Relaxed structures: In0.875Ga0.125As/In0.8125Ga0.1875As0.75P0.25 on InAs0.75P0.25(110)

Each layer is strained to the substrate's lattice, and an alloy is one quasirandom cell.

Bulk In0.875Ga0.125As, strained in its (110) plane (16 As, 2 Ga and 14 In atoms), relaxed in r2SCAN+rVV10:
32
Lattice="8.5362 0 0 0 12.072 0 0 0 8.5275" pbc="T T T"
In 4.286 6.057 1.044
In 8.517 6.065 1.042
As 6.4 10.478 0.968
In 8.514 12.043 1.047
As 2.144 4.528 1.057
As 6.393 4.497 1.066
As 2.133 10.564 1.067
In 4.288 12.045 1.051
As 8.529 1.479 3.197
In 2.158 2.988 3.217
In 6.383 2.981 3.216
As 4.269 7.545 3.196
As 0.001 7.576 3.205
In 2.153 9.082 3.22
In 6.385 9.083 3.216
As 4.282 1.39 3.3
As 6.403 4.527 5.329
As 2.134 4.558 5.34
In 8.518 6.072 5.349
As 2.232 10.649 5.332
In 8.518 12.043 5.348
In 4.287 6.065 5.351
As 6.307 10.563 5.425
Ga 4.285 12.04 5.352
As 4.268 1.42 7.364
In 2.157 2.997 7.444
In 6.381 2.988 7.443
As 8.433 7.665 7.448
In 2.149 9.08 7.442
Ga 6.378 9.085 7.444
As 0.002 1.51 7.462
As 4.365 7.635 7.462

Bulk In0.8125Ga0.1875As0.75P0.25, strained in its (110) plane (12 As, 3 Ga, 13 In and 4 P atoms), relaxed in r2SCAN+rVV10:
32
Lattice="8.5362 0 0 0 12.072 0 0 0 8.3451" pbc="T T T"
In 4.275 0.068 1.041
As 2.161 4.465 1.049
As 6.377 4.466 1.048
In -0.001 5.989 1.045
In 4.269 6.055 1.087
As 2.15 10.554 1.052
As 6.387 10.558 1.053
In 8.533 12.049 1.05
As 8.531 1.449 3.228
P 4.279 1.469 3.246
In 2.165 2.947 3.193
In 6.379 2.983 3.224
As 8.526 7.482 3.24
P 4.273 7.566 3.153
In 2.163 9.033 3.198
In 6.37 9.044 3.19
Ga 0 0 5.211
Ga 4.271 0.086 5.215
As 2.05 4.622 5.21
P 6.483 4.609 5.208
In 4.312 6.023 5.179
Ga 8.481 5.982 5.212
As 2.154 10.759 5.205
As 6.384 10.758 5.205
As 8.531 1.447 7.205
P 4.279 1.47 7.183
In 2.17 2.956 7.238
In 6.374 2.992 7.205
As 8.524 7.478 7.19
In 2.118 9.071 7.233
In 6.412 9.083 7.241
As 4.272 7.568 7.285

A superlattice of the two layers (56 As, 10 Ga, 54 In and 8 P atoms), relaxed in r2SCAN:
128
Lattice="8.5362 0 0 0 12.072 0 0 0 33.7452" pbc="T T T"
In 0.001 0.011 1.04
In 4.275 0.04 0.985
As 6.394 4.46 1.042
In 0.005 6 1.034
As 2.139 10.573 1.035
As 2.149 4.45 1.079
In 4.269 6.006 1.054
As 6.403 10.573 1.094
As 0.003 1.49 3.207
In 6.379 2.971 3.211
As 4.27 7.535 3.184
As 0.005 7.575 3.164
In 2.162 9.09 3.195
As 4.276 1.382 3.292
In 2.167 2.981 3.265
In 6.382 9.081 3.255
As 6.405 4.531 5.317
In 8.517 6.084 5.328
As 2.231 10.637 5.324
Ga 4.285 12.028 5.346
In 8.518 12.033 5.343
As 2.134 4.574 5.358
In 4.29 6.072 5.352
As 6.307 10.556 5.454
As 4.267 1.419 7.355
In 2.156 2.997 7.447
In 6.383 2.988 7.433
As 8.431 7.662 7.443
In 2.147 9.076 7.441
As 0.003 1.506 7.456
As 4.366 7.634 7.468
Ga 6.378 9.083 7.462
As 6.398 10.481 9.503
As 2.142 4.526 9.585
As 6.391 4.492 9.589
In 4.285 6.053 9.574
In 8.515 6.061 9.567
As 2.133 10.563 9.591
In 4.286 12.048 9.577
In 8.514 12.043 9.574
As 8.528 1.477 11.727
In 2.154 2.986 11.74
In 6.383 2.98 11.744
As 4.268 7.541 11.728
As 8.535 7.571 11.733
In 2.151 9.079 11.744
In 6.384 9.08 11.74
As 4.28 1.391 11.832
As 6.406 4.523 13.862
As 2.129 4.558 13.855
In 4.286 6.056 13.881
In 8.516 6.079 13.889
As 2.227 10.65 13.855
As 6.308 10.567 13.937
Ga 4.283 12.036 13.886
In 8.517 12.052 13.886
As 4.264 1.407 15.91
Ga 6.37 9.089 15.944
As 0.003 1.508 16.014
In 2.161 2.999 15.955
In 6.373 2.983 15.978
As 4.364 7.632 15.986
As 8.432 7.671 15.994
In 2.154 9.088 15.967
As 6.384 10.468 17.988
As 2.155 4.543 18.08
As 6.374 4.502 18.125
In 4.285 6.103 18.132
In 8.511 6.051 18.11
As 2.145 10.546 18.14
In 8.511 12.01 18.115
In 4.287 0.001 18.164
In 2.157 2.96 20.203
P 4.273 7.576 20.219
In 6.374 9.044 20.205
As 8.524 1.442 20.273
P 4.282 1.478 20.307
In 6.383 2.992 20.283
As 8.522 7.485 20.331
In 2.156 9.024 20.276
As 2.048 4.609 22.25
In 4.311 6.018 22.233
As 6.382 10.765 22.225
Ga 0 0.007 22.263
Ga 4.269 0.101 22.276
P 6.482 4.606 22.275
Ga 8.48 5.975 22.284
As 2.154 10.767 22.267
P 4.281 1.472 24.248
As 8.53 1.448 24.261
In 2.17 2.956 24.29
In 6.375 2.992 24.27
As 8.525 7.481 24.251
As 4.271 7.569 24.335
In 2.118 9.074 24.29
In 6.411 9.088 24.272
In 4.275 0.062 26.442
As 2.16 4.466 26.449
In 0 5.992 26.447
As 6.388 10.553 26.444
In 8.533 12.048 26.448
As 6.378 4.471 26.452
In 4.269 6.057 26.484
As 2.15 10.553 26.456
P 4.275 7.568 28.549
As 8.532 1.448 28.626
P 4.281 1.469 28.64
In 2.167 2.949 28.598
In 6.381 2.983 28.622
As 8.528 7.485 28.639
In 2.165 9.034 28.602
In 6.371 9.046 28.593
Ga 4.273 0.092 30.608
As 2.055 4.622 30.621
P 6.483 4.612 30.603
In 4.316 6.031 30.578
Ga 8.483 5.979 30.603
As 2.158 10.756 30.61
As 6.383 10.751 30.622
Ga 0.001 12.063 30.603
As 8.531 1.449 32.584
P 4.284 1.482 32.567
In 6.383 2.994 32.598
As 8.527 7.473 32.577
In 2.115 9.064 32.637
In 2.167 2.954 32.653
As 4.276 7.571 32.691
In 6.423 9.083 32.675
